Relaxed surfaces of SrAl4O7 (C2/c)

Miller indices refer to the conventional cell with roughly a = 13.0 Å, b = 9.0 Å, c = 5.5 Å, beta = 106.5°. A slab's termination, or an adsorbate's site, needn't be the most stable one. Unless it was free, the lattice is the bulk crystal's, which may come from another functional.

A (100) slab with CO added as an adsorbate (Al16CO29Sr4), relaxed in r2SCAN with the first 36 atoms held:
50
Lattice="5.5493 0 0 0 9.0297 0 0 0 27.9416" pbc="T T F"
O 3.241 4.708 6.914
Sr 4.27 6.922 7.195
O 5.014 2.25 7.83
O 3.159 8.997 7.836
Al 4.278 3.742 7.998
O 0.24 8.539 8.016
Al 1.942 4.912 8.174
Al 4.602 0.722 8.454
O 2.215 6.576 8.506
O 0.116 4.869 8.613
Al 1.818 8.268 8.636
O 2.839 3.675 9.088
O 4.448 0.607 10.292
O 1.701 8.759 10.347
Al 0.094 5.324 10.479
Al 2.854 3.703 10.826
O 5.116 6.928 10.887
Al 0.093 8.57 11.122
O 4.449 4.276 11.236
O 1.619 4.884 11.206
Al 2.925 0.608 11.277
O 2.439 2.226 11.589
O 0.372 0.258 12.697
Sr 3.308 6.259 12.656
O 3.267 8.771 12.745
Sr 0.331 2.771 12.786
O 1.2 6.803 13.853
O 2.02 4.146 14.235
O 4.739 4.753 14.205
Al 0.714 8.422 14.165
Al 3.546 0.46 14.319
O 4.073 2.102 14.555
Al 0.785 5.327 14.615
Al 3.545 3.705 14.962
O 1.938 0.271 15.094
O 4.741 8.423 15.15
O 0.816 5.331 16.373
Al 1.821 0.771 16.821
O 3.535 4.135 16.759
Al 4.582 8.29 16.973
O 1.488 2.467 17.101
O 3.387 0.442 17.434
Al 1.727 4.165 17.388
Al 4.866 5.25 17.373
O 0.472 0.019 17.588
O 4.152 6.755 17.578
Sr 4.872 2.101 18.215
O 0.246 4.314 18.546
C 2.37 5.463 19.092
O 2.32 6.094 20.024

A (100) slab with CO added as an adsorbate (Al16CO29Sr4), relaxed in r2SCAN with the first 36 atoms held:
50
Lattice="5.5493 0 0 0 9.0297 0 0 0 27.9416" pbc="T T F"
O 3.241 4.708 6.914
Sr 4.27 6.922 7.195
O 5.014 2.25 7.83
O 3.159 8.997 7.836
Al 4.278 3.742 7.998
O 0.24 8.539 8.016
Al 1.942 4.912 8.174
Al 4.602 0.722 8.454
O 2.215 6.576 8.506
O 0.116 4.869 8.613
Al 1.818 8.268 8.636
O 2.839 3.675 9.088
O 4.448 0.607 10.292
O 1.701 8.759 10.347
Al 0.094 5.324 10.479
Al 2.854 3.703 10.826
O 5.116 6.928 10.887
Al 0.093 8.57 11.122
O 4.449 4.276 11.236
O 1.619 4.884 11.206
Al 2.925 0.608 11.277
O 2.439 2.226 11.589
O 0.372 0.258 12.697
Sr 3.308 6.259 12.656
O 3.267 8.771 12.745
Sr 0.331 2.771 12.786
O 1.2 6.803 13.853
O 2.02 4.146 14.235
O 4.739 4.753 14.205
Al 0.714 8.422 14.165
Al 3.546 0.46 14.319
O 4.073 2.102 14.555
Al 0.785 5.327 14.615
Al 3.545 3.705 14.962
O 1.938 0.271 15.094
O 4.741 8.423 15.15
O 0.793 5.352 16.353
Al 1.827 0.764 16.806
O 3.515 4.169 16.828
O 1.422 2.45 16.95
Al 4.59 8.307 16.982
Al 1.691 4.116 17.269
O 3.408 0.492 17.424
Al 4.905 5.286 17.446
O 0.495 0.011 17.605
O 4.184 6.787 17.632
Sr 4.924 2.099 18.294
O 0.396 4.326 18.531
C 5.22 0.001 20.354
O 5.428 8.032 20.825
